Relaxed structures from a DFT study of interstitial Ir in Si3N4 (P63/m)

They can include metastable forms and reference structures, such as a clean host or a free molecule. Learned potentials proposed many of the starting structures, and made any amorphous part.

A periodic cell (IrN96Si72, charge +1, net moment 2 μB), relaxed in HSE06:
169
Lattice="0 -13.1593 0 11.3963 -6.5797 0 -3.7988 6.5797 11.6104" pbc="T T T"
N 8.612 -15.329 0.729
Si 5.392 -14.673 0.728
Si 10.01 -14.312 0.729
N 5.21 -12.955 0.729
N 1.377 -11.178 0.726
N 8.968 -11.196 0.729
Si -0.216 -10.495 0.722
Si 7.388 -10.494 0.728
N -0.006 -8.777 0.729
N 7.603 -8.777 0.729
N 4.791 -8.705 0.722
Si 1.579 -8.131 0.701
Si 9.195 -8.099 0.722
Si 6.25 -7.727 0.701
N 1.462 -6.378 0.722
N 8.99 -6.378 0.726
N 5.142 -4.658 0.722
Si 3.565 -3.883 0.701
N 1.027 -2.185 0.726
N 3.798 -2.187 0.729
Si 2.415 -1.146 0.722
Ir 3.798 -6.58 1.451
N 10.38 -17.57 2.174
Si 7.812 -15.825 2.181
N 6.219 -15.142 2.177
N 2.386 -13.365 2.175
N 10.002 -13.362 2.177
Si 5.181 -12.014 2.181
Si 2.204 -11.646 2.175
Si 9.797 -11.64 2.181
N 3.798 -10.973 2.174
N 6.569 -10.976 2.177
Si 4.032 -9.277 2.202
N 2.455 -8.502 2.181
N 10.025 -8.544 2.174
N 6.134 -6.782 2.181
Si 1.346 -5.434 2.202
Si 8.982 -5.428 2.175
Si 6.017 -5.029 2.202
N 2.805 -4.455 2.181
N -0.006 -4.383 2.174
N 7.603 -4.384 2.174
Si 0.208 -2.666 2.175
N 8.619 -15.329 3.629
Si 5.388 -14.684 3.632
Si 10.022 -14.31 3.632
N 5.207 -12.961 3.628
N 1.379 -11.181 3.623
N 8.964 -11.19 3.629
Si -0.21 -10.49 3.626
Si 7.381 -10.485 3.631
N 0.004 -8.776 3.622
N 4.837 -8.787 3.648
N 7.597 -8.767 3.622
Si 9.189 -8.096 3.626
N 1.368 -6.376 3.648
N 8.992 -6.374 3.623
N 5.19 -4.577 3.648
N 1.023 -2.185 3.623
N 3.793 -2.196 3.622
Si 2.416 -1.154 3.626
Si 1.583 -8.093 3.654
Si 6.216 -7.742 3.654
Si 3.595 -3.905 3.654
Si 5.179 -12.012 5.082
Si 2.207 -11.642 5.077
N 3.798 -10.973 5.082
N 6.577 -10.987 5.08
Si 4.013 -9.264 5.098
N 2.434 -8.544 5.087
N -1.408 -6.783 5.08
N 6.181 -6.78 5.087
Si 1.367 -5.424 5.098
Si 8.977 -5.427 5.077
Si -1.596 -5.06 5.082
Si 6.015 -5.052 5.098
N -0.006 -4.383 5.082
N 2.78 -4.417 5.087
N 7.603 -4.384 5.082
Si 0.209 -2.671 5.077
Si 7.812 -2.668 5.082
N -1.372 -1.965 5.072
N 6.225 -1.97 5.08
N 2.386 -0.206 5.072
N -1.016 2.169 5.072
N 8.619 -15.332 6.532
N 5.205 -12.959 6.532
N 1.372 -11.189 6.525
N 8.967 -11.189 6.532
Si -0.212 -10.486 6.523
Si 7.383 -10.488 6.532
N 0.001 -8.772 6.527
N 4.819 -8.756 6.542
N 7.595 -8.772 6.526
Si 1.591 -8.099 6.541
Si 9.186 -8.1 6.523
Si -1.378 -7.731 6.532
Si 6.217 -7.732 6.541
N 1.404 -6.376 6.542
N 9.003 -6.377 6.525
N 5.172 -4.608 6.542
Si 3.586 -3.909 6.541
N 1.02 -2.174 6.525
N 3.798 -2.196 6.526
Si 5.39 -1.522 6.532
Si 2.421 -1.154 6.523
Si 5.176 -12.009 7.981
N 3.796 -10.968 7.987
N 6.575 -10.988 7.982
Si 4.01 -9.254 7.991
N 2.426 -8.551 7.989
N -1.407 -6.781 7.982
N 6.191 -6.783 7.989
Si 1.377 -5.426 7.991
Si -1.592 -5.058 7.981
Si 6.008 -5.06 7.991
N -0.001 -4.385 7.987
N 2.778 -4.406 7.989
N 7.599 -4.388 7.987
Si 0.211 -2.672 7.973
Si 7.811 -2.672 7.981
N -1.375 -1.972 7.972
N 6.227 -1.971 7.982
N 2.394 -0.204 7.972
Si -2.42 1.152 7.973
Si 2.207 1.518 7.973
N -1.021 2.175 7.972
Si 7.382 -10.492 9.431
N 0 -8.767 9.431
N 7.591 -8.777 9.431
N 4.814 -8.75 9.441
Si 1.59 -8.098 9.436
Si -1.381 -7.728 9.431
Si 6.216 -7.734 9.436
N 1.411 -6.375 9.441
N -2.428 -4.61 9.433
N 5.169 -4.616 9.441
Si 3.588 -3.909 9.436
N 1.018 -2.164 9.426
N 3.804 -2.197 9.431
Si -2.217 -1.528 9.415
Si 5.394 -1.521 9.431
Si 2.431 -1.156 9.415
N -2.384 0.199 9.426
N 5.205 0.202 9.433
N 1.364 1.963 9.426
Si -0.215 2.683 9.415
N -2.779 4.407 9.433
Si 5.172 -12.009 10.882
N 3.793 -10.963 10.892
N 6.575 -10.991 10.885
Si 4.008 -9.249 10.888
N 2.418 -8.559 10.891
N -1.41 -6.779 10.885
N 6.202 -6.786 10.891
Si 1.382 -5.427 10.888
Si -1.591 -5.055 10.882
Si 6.005 -5.064 10.888
N 0.004 -4.384 10.891
N 2.774 -4.396 10.891
N 7.597 -4.393 10.892
Si 0.202 -2.675 10.859
Si 7.813 -2.675 10.882
N -1.392 -2.003 10.866
N 6.229 -1.971 10.885
N 2.43 -0.204 10.866
Si -2.418 1.161 10.859
Si 2.214 1.513 10.859
N -1.039 2.206 10.866

A periodic cell (IrN96Si72, net moment 1 μB), relaxed in HSE06:
169
Lattice="0 -13.1593 0 11.3963 -6.5797 0 -3.7988 6.5797 11.6104" pbc="T T T"
N 8.595 -15.293 0.729
Si 5.389 -14.722 0.728
Si 10.031 -14.293 0.731
N 5.232 -12.968 0.726
N 1.365 -11.198 0.729
N 8.99 -11.217 0.727
Si -0.212 -10.486 0.73
Si 7.326 -10.501 0.674
N -0.002 -8.776 0.725
N 7.595 -8.782 0.718
N 4.809 -8.743 0.727
Si 1.592 -8.104 0.722
Si 9.179 -8.104 0.726
Si 6.221 -7.734 0.722
N 1.412 -6.379 0.721
N 9.006 -6.378 0.728
N 5.169 -4.614 0.723
Si 3.582 -3.918 0.722
N 1.011 -2.173 0.727
N 3.788 -2.203 0.724
Si 2.414 -1.161 0.727
Ir 7.437 -12.813 1.008
N 10.374 -17.562 2.179
Si 7.803 -15.827 2.192
N 6.182 -15.203 2.198
N 2.398 -13.367 2.175
N 10.089 -13.367 2.201
Si 5.166 -12.009 2.215
Si 9.81 -11.653 2.201
Si 2.201 -11.645 2.178
N 3.791 -10.972 2.179
N 6.527 -10.911 2.215
Si 4.01 -9.252 2.176
N 2.423 -8.556 2.176
N 10.017 -8.555 2.176
N 6.197 -6.781 2.174
Si 1.373 -5.434 2.176
Si 8.977 -5.428 2.178
Si 6.009 -5.057 2.174
N 0.002 -4.385 2.187
N 2.776 -4.414 2.171
N 7.603 -4.384 2.174
Si 0.207 -2.674 2.179
N 8.62 -15.323 3.633
Si 5.375 -14.694 3.643
Si 10.035 -14.317 3.643
N 1.369 -11.199 3.629
N 8.969 -11.181 3.642
Si -0.212 -10.493 3.633
N 0.007 -8.784 3.643
N 7.599 -8.761 3.64
N 4.814 -8.747 3.628
Si 1.593 -8.103 3.628
Si 9.19 -8.097 3.63
Si 6.217 -7.726 3.626
N 1.413 -6.381 3.629
N 9.01 -6.374 3.628
N 5.168 -4.617 3.625
Si 3.583 -3.915 3.619
N 1.012 -2.167 3.628
N 3.787 -2.2 3.632
Si 2.416 -1.153 3.63
N 5.189 -12.967 3.651
Si 7.388 -10.47 3.655
Si 5.176 -12.007 5.095
Si 2.208 -11.638 5.08
N 3.8 -10.964 5.082
N 6.579 -10.987 5.097
Si 4.012 -9.25 5.08
N 2.428 -8.551 5.08
N -1.404 -6.782 5.089
N 6.19 -6.78 5.078
Si 1.378 -5.43 5.076
Si 8.974 -5.427 5.08
Si -1.59 -5.058 5.091
Si 6.007 -5.058 5.075
N 0.001 -4.386 5.084
N 2.777 -4.409 5.068
N 7.598 -4.383 5.076
Si 0.211 -2.671 5.08
Si 7.811 -2.669 5.084
N -1.373 -1.968 5.08
N 6.225 -1.97 5.088
N 2.389 -0.201 5.078
N -1.021 2.171 5.082
N 8.619 -15.332 6.535
N 5.206 -12.953 6.543
N 1.372 -11.184 6.529
N 8.971 -11.188 6.541
Si -0.214 -10.486 6.531
Si 7.386 -10.485 6.544
N -0.001 -8.772 6.534
N 7.596 -8.772 6.533
N 4.818 -8.749 6.531
Si 1.59 -8.101 6.528
Si 9.186 -8.099 6.53
Si -1.377 -7.73 6.538
Si 6.219 -7.729 6.528
N 1.408 -6.377 6.527
N 9 -6.376 6.53
N 5.17 -4.607 6.523
Si 3.586 -3.902 6.509
N 1.019 -2.169 6.528
N 3.799 -2.189 6.52
Si 5.389 -1.518 6.537
Si 2.42 -1.148 6.529
Si 5.177 -12.001 7.99
N 3.799 -10.96 7.986
N 6.577 -10.982 7.991
Si 4.01 -9.246 7.981
N 2.424 -8.551 7.978
N -1.405 -6.781 7.988
N 6.189 -6.781 7.979
Si 1.385 -5.423 7.973
Si -1.587 -5.057 7.99
Si 5.997 -5.058 7.977
N 0.004 -4.383 7.989
N 2.777 -4.394 7.951
N 7.591 -4.387 7.983
Si 0.211 -2.665 7.979
Si 7.81 -2.673 7.984
N -1.377 -1.973 7.978
N 6.23 -1.965 7.984
N 2.39 -0.194 7.975
Si -2.425 1.151 7.981
Si 2.207 1.527 7.979
N -1.023 2.173 7.981
Si 7.386 -10.488 9.44
N -0.006 -8.773 9.429
N 7.601 -8.777 9.43
N 4.815 -8.742 9.435
Si 1.584 -8.105 9.427
Si -1.381 -7.732 9.436
Si 6.228 -7.734 9.427
N 1.427 -6.376 9.426
N -2.43 -4.617 9.44
N 5.149 -4.609 9.428
Si 3.572 -3.862 9.393
N 3.806 -2.16 9.4
N 1.003 -2.144 9.425
Si -2.205 -1.523 9.433
Si 5.396 -1.507 9.432
Si 2.415 -1.139 9.427
N -2.389 0.201 9.43
N 5.218 0.214 9.44
N 1.37 1.968 9.431
Si -0.215 2.671 9.431
N -2.783 4.411 9.436
N 2.659 -4.219 10.793
Si 5.179 -12.005 10.891
N 3.802 -10.963 10.89
N 6.574 -10.978 10.892
Si 4.004 -9.249 10.878
N 2.398 -8.598 10.872
N -1.402 -6.787 10.891
N 6.236 -6.783 10.873
Si 1.396 -5.404 10.856
Si -1.595 -5.064 10.89
Si 6.016 -5.066 10.859
N -0.008 -4.395 10.891
N 7.599 -4.384 10.875
Si 0.22 -2.677 10.88
Si 7.806 -2.671 10.884
N -1.372 -1.978 10.883
N 6.218 -1.976 10.886
N 2.395 -0.199 10.883
Si -2.421 1.148 10.881
Si 2.208 1.523 10.883
N -1.021 2.169 10.88

A periodic cell (IrN96Si72, charge -1), relaxed in HSE06:
169
Lattice="0 -13.1593 0 11.3963 -6.5797 0 -3.7988 6.5797 11.6104" pbc="T T T"
N 8.605 -15.327 0.728
Si 5.346 -14.782 0.727
Si 10.029 -14.319 0.729
N 5.068 -13.078 0.728
Ir 7.177 -12.766 0.729
N 8.884 -11.306 0.729
N 1.397 -11.196 0.727
Si -0.184 -10.496 0.73
Si 7.222 -10.484 0.727
N 0.01 -8.782 0.73
N 7.598 -8.762 0.725
N 4.801 -8.712 0.726
Si 1.615 -8.126 0.725
Si 9.171 -8.102 0.726
Si 6.222 -7.726 0.724
N 1.401 -6.396 0.723
N 9.022 -6.374 0.727
N 5.159 -4.63 0.723
Si 3.558 -3.96 0.72
N 3.748 -2.26 0.723
N 0.998 -2.193 0.724
Si 2.405 -1.177 0.724
N 10.391 -17.565 2.175
Si 7.795 -15.835 2.183
N 6.168 -15.242 2.195
N 2.374 -13.381 2.169
N 10.022 -13.377 2.19
Si 5.324 -12.01 2.167
Si 9.768 -11.661 2.194
Si 2.252 -11.649 2.17
N 3.846 -11.006 2.17
Si 4.055 -9.287 2.185
N 2.441 -8.58 2.182
N 10.013 -8.556 2.178
N 6.2 -6.774 2.179
Si 1.349 -5.449 2.176
Si 8.99 -5.421 2.172
Si 6.008 -5.056 2.176
N -0.033 -4.4 2.174
N 2.759 -4.439 2.179
N 7.606 -4.391 2.174
Si 0.196 -2.686 2.176
N 6.407 -10.621 2.312
N 8.609 -15.325 3.627
Si 5.382 -14.684 3.632
Si 10.025 -14.323 3.637
N 5.26 -12.957 3.643
N 1.391 -11.192 3.617
N 8.932 -11.186 3.637
Si -0.194 -10.496 3.625
N 0.005 -8.783 3.635
Si 1.601 -8.115 3.623
Si 9.206 -8.07 3.637
Si 6.212 -7.706 3.639
N 1.395 -6.39 3.631
N 9.038 -6.352 3.627
N 5.164 -4.617 3.628
Si 3.578 -3.913 3.615
N 1.012 -2.185 3.623
N 3.787 -2.196 3.627
Si 2.41 -1.156 3.62
Si 7.37 -10.394 3.676
N 4.79 -8.691 3.652
N 7.621 -8.698 3.7
Si 5.198 -11.994 5.078
Si 2.221 -11.632 5.071
N 3.811 -10.957 5.081
N 6.58 -10.95 5.12
Si 4.01 -9.237 5.086
N 2.417 -8.555 5.088
N -1.415 -6.783 5.083
N 6.188 -6.764 5.095
Si 1.372 -5.433 5.077
Si 8.982 -5.415 5.078
Si -1.607 -5.058 5.082
Si 6.005 -5.048 5.082
N -0.01 -4.391 5.075
N 2.771 -4.408 5.065
N 7.6 -4.38 5.077
Si 0.214 -2.677 5.079
Si 7.806 -2.666 5.08
N -1.361 -1.959 5.084
N 6.221 -1.977 5.086
N 2.389 -0.198 5.068
N -1.01 2.177 5.077
N 8.619 -15.335 6.531
N 5.217 -12.943 6.536
N 1.376 -11.178 6.521
N 8.975 -11.184 6.544
Si -0.211 -10.482 6.529
N -0.005 -8.768 6.535
N 4.814 -8.736 6.541
Si 1.586 -8.097 6.532
Si 9.188 -8.093 6.531
Si -1.381 -7.728 6.536
Si 6.218 -7.721 6.537
N 1.41 -6.372 6.533
N 9.004 -6.369 6.525
N 5.168 -4.597 6.529
Si 3.583 -3.893 6.506
N 1.023 -2.168 6.522
N 3.801 -2.18 6.506
Si 5.391 -1.509 6.53
Si 2.422 -1.142 6.52
Si 7.392 -10.473 6.558
N 7.598 -8.76 6.553
N 2.778 -4.372 7.947
Si 5.186 -11.993 7.985
N 3.802 -10.957 7.985
N 6.588 -10.978 8.002
Si 4.006 -9.243 7.985
N 2.416 -8.562 7.978
N -1.412 -6.783 7.988
N 6.185 -6.778 7.991
Si 1.398 -5.418 7.987
Si -1.576 -5.055 7.992
Si 5.987 -5.055 7.988
N 0.012 -4.38 7.984
N 7.586 -4.39 7.985
Si 0.216 -2.66 7.977
Si 7.808 -2.677 7.98
N -1.376 -1.972 7.974
N 6.237 -1.956 7.977
N 2.39 -0.184 7.962
Si -2.428 1.148 7.981
Si 2.208 1.533 7.974
N -1.025 2.17 7.976
Si 7.405 -10.495 9.45
N -0.014 -8.777 9.427
N 7.604 -8.782 9.438
N 4.809 -8.743 9.44
Si 1.581 -8.106 9.432
Si -1.389 -7.737 9.438
Si 6.227 -7.742 9.433
N 1.46 -6.379 9.423
N -2.406 -4.613 9.446
N 5.132 -4.604 9.432
Si 3.569 -3.814 9.389
N 0.994 -2.113 9.41
N 3.822 -2.119 9.36
Si -2.196 -1.535 9.438
Si 5.407 -1.49 9.425
Si 2.414 -1.126 9.42
N -2.402 0.191 9.426
N 5.238 0.228 9.437
N 1.364 1.962 9.426
Si -0.221 2.665 9.432
N -2.787 4.393 9.435
N 2.607 -4.042 10.754
Si 5.191 -12.001 10.892
N 3.807 -10.971 10.888
N 6.592 -10.985 10.897
Si 3.996 -9.255 10.882
N 2.368 -8.664 10.869
N -1.425 -6.802 10.889
N 6.223 -6.796 10.88
Si 1.525 -5.431 10.899
Si -1.546 -5.069 10.894
Si 5.969 -5.081 10.874
N 0.048 -4.427 10.895
N 7.565 -4.4 10.887
Si 0.257 -2.708 10.878
Si 7.793 -2.686 10.883
N -1.356 -2 10.88
N 6.214 -1.976 10.883
N 2.402 -0.194 10.88
Si -2.449 1.131 10.881
Si 2.209 1.524 10.88
N -1.039 2.141 10.871

A periodic cell (IrN96Si72, charge +1, net moment 2 μB), relaxed in DD-r2SCAN (24.8% exact exchange):
169
Lattice="0 -13.1054 0 11.3496 -6.5527 0 -3.7832 6.5527 11.5686" pbc="T T T"
N 8.574 -15.266 0.726
Si 5.37 -14.61 0.725
Si 9.966 -14.255 0.725
N 5.19 -12.899 0.726
N 8.933 -11.152 0.726
N 1.373 -11.134 0.724
Si -0.213 -10.453 0.72
Si 7.361 -10.452 0.725
N -0.009 -8.742 0.727
N 4.774 -8.675 0.721
N 7.574 -8.742 0.727
Si 1.567 -8.097 0.7
Si 9.158 -8.063 0.72
Si 6.227 -7.7 0.7
N 1.449 -6.35 0.721
N 8.954 -6.349 0.724
N 5.125 -4.633 0.721
Si 3.553 -3.862 0.7
N 1.02 -2.176 0.724
N 3.783 -2.175 0.727
Si 2.403 -1.142 0.72
Ir 3.783 -6.553 1.446
N 10.34 -17.498 2.167
Si 7.778 -15.758 2.173
N 6.192 -15.078 2.169
N 2.375 -13.312 2.167
N 9.96 -13.309 2.169
Si 5.162 -11.964 2.173
Si 2.195 -11.601 2.168
Si 9.756 -11.595 2.173
N 3.782 -10.931 2.166
N 6.545 -10.93 2.169
Si 4.012 -9.244 2.193
N 2.44 -8.473 2.172
N 9.982 -8.507 2.167
N 6.116 -6.755 2.172
Si 1.338 -5.406 2.193
Si 8.948 -5.404 2.167
Si 5.998 -5.009 2.193
N -0.009 -4.364 2.166
N 2.791 -4.43 2.172
N 7.574 -4.364 2.166
Si 0.204 -2.654 2.168
N 8.582 -15.267 3.616
Si 5.365 -14.621 3.619
Si 9.978 -14.253 3.619
N 5.186 -12.905 3.616
N 1.375 -11.136 3.611
N 8.929 -11.145 3.616
Si -0.207 -10.448 3.613
Si 7.353 -10.442 3.619
N 4.814 -8.75 3.632
N 0.004 -8.74 3.609
N 7.566 -8.732 3.609
Si 1.576 -8.058 3.639
Si 9.15 -8.06 3.613
Si 6.19 -7.711 3.639
N 1.364 -6.347 3.632
N 8.955 -6.346 3.611
N 5.17 -4.561 3.632
Si 3.582 -3.889 3.639
N 1.017 -2.176 3.611
N 3.778 -2.187 3.609
Si 2.404 -1.151 3.613
Si 5.159 -11.96 5.064
Si 2.199 -11.597 5.06
N 3.782 -10.927 5.064
N 6.552 -10.94 5.062
Si 3.994 -9.224 5.078
N 2.421 -8.507 5.068
N -1.401 -6.757 5.062
N 6.155 -6.755 5.068
Si 1.364 -5.4 5.078
Si 8.942 -5.402 5.06
Si -1.589 -5.042 5.064
Si 5.99 -5.034 5.078
N -0.006 -4.365 5.064
N 2.771 -4.397 5.068
N 7.571 -4.366 5.064
Si 0.206 -2.66 5.06
Si 7.777 -2.657 5.064
N -1.369 -1.956 5.055
N 6.197 -1.961 5.062
N 2.377 -0.207 5.055
N -1.011 2.162 5.055
N 8.581 -15.27 6.508
N 5.183 -12.903 6.508
N 1.368 -11.144 6.502
N 8.933 -11.144 6.508
Si -0.209 -10.443 6.5
Si 7.355 -10.445 6.509
N 0.001 -8.736 6.503
N 4.797 -8.721 6.517
N 7.564 -8.736 6.503
Si 1.583 -8.063 6.516
Si 9.147 -8.064 6.5
Si -1.374 -7.701 6.509
Si 6.19 -7.702 6.516
N 1.398 -6.347 6.517
N 8.966 -6.348 6.502
N 5.153 -4.591 6.517
Si 3.574 -3.893 6.516
N 1.013 -2.166 6.502
N 3.782 -2.186 6.503
Si 5.367 -1.513 6.509
Si 2.409 -1.151 6.5
Si 0.207 -2.66 7.945
N -1.371 -1.962 7.944
N 2.384 -0.206 7.944
Si -2.408 1.149 7.945
Si 2.199 1.51 7.945
N -1.015 2.167 7.944
Si 5.156 -11.958 7.953
N 3.781 -10.922 7.958
N 6.55 -10.941 7.953
Si 3.99 -9.215 7.961
N 2.414 -8.514 7.959
N -1.401 -6.756 7.953
N 6.166 -6.758 7.959
Si 1.373 -5.402 7.961
Si -1.585 -5.04 7.953
Si 5.984 -5.042 7.961
N -0.001 -4.367 7.958
N 2.768 -4.387 7.959
N 7.567 -4.37 7.958
Si 7.776 -2.661 7.953
N 6.199 -1.962 7.953
Si 7.354 -10.449 9.397
N 0 -8.731 9.398
N 4.792 -8.715 9.407
N 7.56 -8.74 9.398
Si 1.582 -8.062 9.402
Si -1.377 -7.698 9.397
Si 6.189 -7.704 9.402
N 1.405 -6.346 9.407
N -2.416 -4.592 9.399
N 5.15 -4.597 9.407
Si 3.576 -3.893 9.402
N 1.011 -2.156 9.394
N 3.788 -2.188 9.398
Si -2.208 -1.519 9.383
Si 5.37 -1.512 9.397
Si 2.418 -1.153 9.383
N -2.374 0.201 9.394
N 5.183 0.204 9.399
N 1.36 1.954 9.394
Si -0.212 2.671 9.383
N -2.77 4.387 9.4
Si 5.153 -11.958 10.843
N 6.55 -10.944 10.846
Si 3.989 -9.211 10.848
N -1.404 -6.754 10.846
Si 1.378 -5.402 10.848
Si -1.584 -5.037 10.843
Si 5.981 -5.045 10.848
Si 0.2 -2.664 10.822
Si 7.778 -2.663 10.843
N -1.388 -1.992 10.83
N 6.202 -1.961 10.846
N 2.418 -0.206 10.83
Si -2.408 1.158 10.822
Si 2.206 1.505 10.822
N -1.032 2.197 10.83
N 3.778 -10.918 10.852
N 2.406 -8.522 10.851
N 6.176 -6.76 10.851
N 0.004 -4.366 10.852
N 2.765 -4.377 10.851
N 7.565 -4.374 10.852

A periodic cell (IrN96Si72, net moment 1 μB), relaxed in DD-r2SCAN (24.8% exact exchange):
169
Lattice="0 -13.1054 0 11.3496 -6.5527 0 -3.7832 6.5527 11.5686" pbc="T T T"
N 8.561 -15.236 0.727
Si 5.362 -14.66 0.725
Si 9.993 -14.242 0.729
N 5.202 -12.913 0.724
N 1.361 -11.156 0.727
N 8.962 -11.165 0.726
Si 7.301 -10.461 0.674
Si -0.209 -10.446 0.727
N 0.001 -8.743 0.723
N 4.787 -8.709 0.725
N 7.564 -8.748 0.716
Si 1.586 -8.068 0.721
Si 9.141 -8.071 0.724
Si 6.193 -7.706 0.72
N 1.406 -6.351 0.72
N 8.97 -6.352 0.725
N 5.15 -4.598 0.721
Si 3.57 -3.904 0.72
N 1.005 -2.166 0.724
N 3.771 -2.196 0.721
Si 2.401 -1.158 0.724
Ir 7.405 -12.765 1.011
N 10.333 -17.49 2.172
Si 7.769 -15.766 2.183
N 6.156 -15.139 2.188
N 2.387 -13.316 2.168
N 10.044 -13.315 2.19
Si 5.143 -11.957 2.206
Si 2.192 -11.601 2.171
Si 9.776 -11.605 2.193
N 3.772 -10.926 2.172
N 6.499 -10.864 2.207
Si 3.99 -9.214 2.169
N 2.411 -8.519 2.169
N 9.975 -8.52 2.169
N 6.171 -6.758 2.166
Si 1.372 -5.411 2.169
Si 8.942 -5.406 2.17
Si 5.985 -5.041 2.167
N 0.005 -4.367 2.18
N 2.769 -4.397 2.164
N 7.571 -4.369 2.167
Si 0.205 -2.662 2.172
N 8.582 -15.263 3.618
Si 5.353 -14.632 3.628
Si 9.991 -14.26 3.628
N 5.166 -12.912 3.636
N 1.365 -11.155 3.616
N 8.935 -11.138 3.628
Si -0.21 -10.451 3.62
Si 7.359 -10.428 3.639
N 0.006 -8.749 3.629
N 4.792 -8.713 3.616
N 7.568 -8.726 3.627
Si 1.585 -8.069 3.616
Si 9.151 -8.062 3.617
Si 6.189 -7.698 3.614
N 1.407 -6.353 3.616
N 8.972 -6.346 3.616
N 5.15 -4.6 3.613
Si 3.572 -3.9 3.607
N 1.006 -2.16 3.615
N 3.771 -2.192 3.619
Si 2.404 -1.151 3.618
Si 5.157 -11.957 5.075
Si 2.2 -11.594 5.062
N 3.784 -10.92 5.064
N 6.554 -10.942 5.077
Si 3.992 -9.212 5.063
N 2.415 -8.516 5.062
N -1.399 -6.758 5.07
N 6.165 -6.756 5.061
Si 1.374 -5.406 5.058
Si 8.939 -5.403 5.062
Si -1.583 -5.041 5.072
Si 5.983 -5.041 5.058
N 0 -4.369 5.066
N 2.768 -4.39 5.05
N 7.567 -4.366 5.058
Si 0.207 -2.661 5.062
Si 7.776 -2.658 5.065
N -1.369 -1.96 5.063
N 6.197 -1.962 5.069
N 2.38 -0.204 5.06
N -1.015 2.163 5.064
N 8.581 -15.271 6.511
N 5.184 -12.899 6.519
N 1.368 -11.14 6.506
N 8.936 -11.145 6.517
Si -0.211 -10.444 6.508
Si 7.358 -10.444 6.519
N -0.001 -8.737 6.511
N 4.796 -8.715 6.508
N 7.564 -8.737 6.51
Si 1.582 -8.066 6.505
Si 9.147 -8.064 6.507
Si -1.374 -7.702 6.514
Si 6.192 -7.701 6.506
N 1.401 -6.349 6.504
N 8.963 -6.348 6.507
N 5.151 -4.59 6.501
Si 3.574 -3.888 6.488
N 1.012 -2.162 6.505
N 3.783 -2.181 6.497
Si 5.366 -1.51 6.513
Si 2.408 -1.147 6.506
Si 1.38 -5.4 7.945
N 2.768 -4.376 7.924
N -1.374 -1.965 7.95
N 2.38 -0.197 7.946
Si 5.157 -11.951 7.961
N 3.783 -10.916 7.958
N 6.551 -10.936 7.961
Si 3.991 -9.209 7.954
N 2.412 -8.515 7.951
N -1.399 -6.756 7.959
N 6.163 -6.757 7.952
Si -1.58 -5.04 7.961
Si 5.973 -5.04 7.95
N 0.003 -4.366 7.96
N 7.56 -4.37 7.955
Si 0.207 -2.655 7.951
Si 7.775 -2.662 7.955
N 6.202 -1.957 7.955
Si -2.413 1.148 7.953
Si 2.199 1.516 7.951
N -1.017 2.165 7.952
Si 7.357 -10.446 9.406
N -0.006 -8.738 9.396
N 4.793 -8.708 9.402
N 7.569 -8.741 9.397
Si 1.577 -8.07 9.394
Si -1.377 -7.703 9.402
Si 6.199 -7.705 9.395
N 1.419 -6.349 9.393
N -2.419 -4.6 9.405
N 5.131 -4.592 9.397
Si 3.56 -3.85 9.362
N 3.79 -2.153 9.367
N 0.998 -2.138 9.391
Si -2.198 -1.515 9.399
Si 5.372 -1.5 9.397
Si 2.403 -1.138 9.394
N -2.38 0.201 9.396
N 5.195 0.214 9.406
N 1.367 1.958 9.397
Si -0.211 2.658 9.397
N -2.774 4.39 9.401
Si 3.986 -9.213 10.84
N 2.387 -8.562 10.835
N 6.208 -6.758 10.837
Si 1.387 -5.38 10.817
Si 5.994 -5.047 10.823
N 7.57 -4.367 10.836
N 2.652 -4.207 10.757
Si 0.215 -2.665 10.842
Si 7.772 -2.66 10.845
N -1.369 -1.968 10.844
N 6.191 -1.968 10.846
N 2.385 -0.203 10.845
Si -2.408 1.144 10.842
Si 2.2 1.513 10.844
N -1.014 2.16 10.841
Si 5.159 -11.955 10.852
N 3.786 -10.92 10.851
N 6.549 -10.934 10.852
N -1.397 -6.763 10.851
Si -1.589 -5.047 10.851
N -0.011 -4.376 10.851
